Relaxed surfaces of BaCa11N6 (Imm2)

Miller indices refer to the conventional cell with roughly a = 7.3 Å, b = 7.4 Å, c = 31.3 Å. A slab's termination, or an adsorbate's site, needn't be the most stable one. Unless it was free, the lattice is the bulk crystal's, which may come from another functional.

A (110) slab with Ba6Ca4 beyond the crystal's formula (Ba14Ca92N48), relaxed in r2SCAN+rVV10:
154
Lattice="10.3745 0 0 0 31.4948 0 0 0 33.9764" pbc="T T F"
Ba 6.313 0.2 9.615
Ba 1.563 0.3 10.354
Ba 7.455 15.598 10.425
Ca 3.761 28.526 10.747
Ca 9.071 3.28 10.83
Ba 3.905 16.012 12.207
N 6.687 15.743 12.718
Ba 9.068 0.169 12.768
Ca 1.055 12.77 12.814
N 1.378 0.056 12.889
Ca 6.352 28.367 12.919
N 9.083 2.922 13.048
Ca 4.077 5.614 12.969
Ca 6.204 7.765 12.964
Ca 9.288 10.675 12.97
Ca 6.244 18.195 13.036
Ca 9.313 21.228 12.992
Ca 1.089 23.342 12.972
N 3.875 28.6 12.997
Ca 1.116 2.55 13.184
Ca 1.48 8.127 13.226
Ca 3.693 10.343 13.227
N 1.237 10.515 13.247
Ca 6.74 13.174 13.203
Ca 4.15 26.182 13.203
Ca 1.423 28.924 13.222
Ca 3.813 31.271 13.156
Ca 6.532 3.089 13.266
N 3.898 7.923 13.279
N 9.124 13.043 13.264
Ca 9.099 15.471 13.323
N 3.909 18.332 13.258
Ca 1.446 18.659 13.253
Ca 3.705 20.801 13.254
N 1.265 21.027 13.305
N 9.152 23.532 13.323
Ca 6.717 23.715 13.294
Ca 8.903 25.942 13.275
Ca 8.818 5.393 13.398
N 6.399 5.453 13.364
N 6.459 26.112 13.362
Ca 6.606 15.541 15.371
Ca 1.439 31.274 15.445
Ca 3.718 28.949 15.469
N 3.836 31.412 15.539
Ca 8.904 2.997 15.585
Ca 3.721 8.119 15.585
Ca 1.466 10.385 15.565
N 6.493 13.154 15.648
Ca 8.898 13.221 15.576
N 8.986 15.711 15.625
Ca 3.751 18.556 15.592
Ca 1.478 20.829 15.618
Ca 8.947 23.726 15.627
N 1.32 28.835 15.623
Ba 6.522 0.049 15.708
N 6.492 2.74 15.703
Ca 6.598 5.221 15.679
N 9.068 5.375 15.741
N 1.288 7.95 15.695
N 3.921 10.554 15.708
Ba 1.384 15.774 15.698
N 1.289 18.398 15.696
N 3.919 20.945 15.7
N 6.52 23.528 15.733
Ca 6.696 25.975 15.67
N 9.135 26.189 15.735
Ca 4.066 2.481 15.833
Ca 1.149 5.546 15.832
Ca 6.331 10.673 15.835
Ca 4.101 12.928 15.814
Ca 9.26 18.18 15.846
Ca 6.34 21.119 15.834
Ca 4.089 23.359 15.837
Ca 1.145 26.323 15.827
Ca 9.257 7.822 15.87
Ca 9.264 28.581 15.853
Ca 6.347 2.481 18.144
Ca 9.264 5.546 18.145
Ca 1.156 7.822 18.106
Ca 4.082 10.673 18.142
Ca 1.153 18.18 18.131
Ca 4.073 21.119 18.142
Ca 6.324 23.359 18.14
Ca 9.268 26.323 18.149
Ca 1.149 28.581 18.123
N 1.345 5.375 18.236
Ca 6.312 12.928 18.163
N 3.893 23.528 18.243
N 1.279 26.189 18.241
Ba 3.891 0.049 18.268
N 3.921 2.74 18.273
Ca 3.816 5.221 18.298
N 9.125 7.95 18.282
N 6.492 10.554 18.268
N 3.92 13.154 18.328
Ba 9.029 15.774 18.278
N 9.124 18.398 18.28
N 6.494 20.945 18.276
Ca 1.466 23.726 18.349
Ca 3.717 25.975 18.306
Ca 1.51 2.997 18.391
Ca 6.692 8.119 18.391
Ca 8.947 10.385 18.412
Ca 1.516 13.221 18.4
N 1.427 15.711 18.351
Ca 6.662 18.556 18.384
Ca 8.935 20.829 18.358
N 9.093 28.835 18.354
N 6.577 31.412 18.437
Ca 6.695 28.949 18.507
Ca 8.974 31.274 18.531
Ca 3.808 15.541 18.605
Ca 1.595 5.393 20.579
N 4.014 5.453 20.613
N 3.954 26.112 20.614
Ca 3.881 3.089 20.71
N 6.515 7.923 20.698
Ca 6.72 10.343 20.749
N 9.176 10.515 20.729
N 1.289 13.043 20.713
Ca 1.314 15.471 20.654
N 6.504 18.332 20.718
Ca 8.967 18.659 20.723
Ca 6.708 20.801 20.722
N 9.148 21.027 20.672
N 1.261 23.532 20.653
Ca 3.696 23.715 20.682
Ca 1.51 25.942 20.701
Ca 9.297 2.55 20.793
Ca 8.933 8.127 20.751
Ca 3.673 13.174 20.774
Ca 6.263 26.182 20.773
Ca 8.99 28.924 20.754
Ca 6.601 31.271 20.82
N 1.331 2.922 20.928
Ca 4.169 18.195 20.94
Ca 6.336 5.614 21.007
Ca 4.209 7.765 21.013
Ca 1.125 10.675 21.006
Ca 1.1 21.228 20.984
Ca 9.324 23.342 21.004
N 6.538 28.6 20.979
N 9.035 0.056 21.087
Ca 4.061 28.367 21.057
Ba 1.345 0.169 21.208
Ca 9.358 12.77 21.162
N 3.726 15.743 21.258
Ba 6.509 16.012 21.77
Ca 1.342 3.28 23.146
Ca 6.652 28.526 23.229
Ba 8.85 0.3 23.622
Ba 2.958 15.598 23.551
Ba 4.1 0.2 24.361
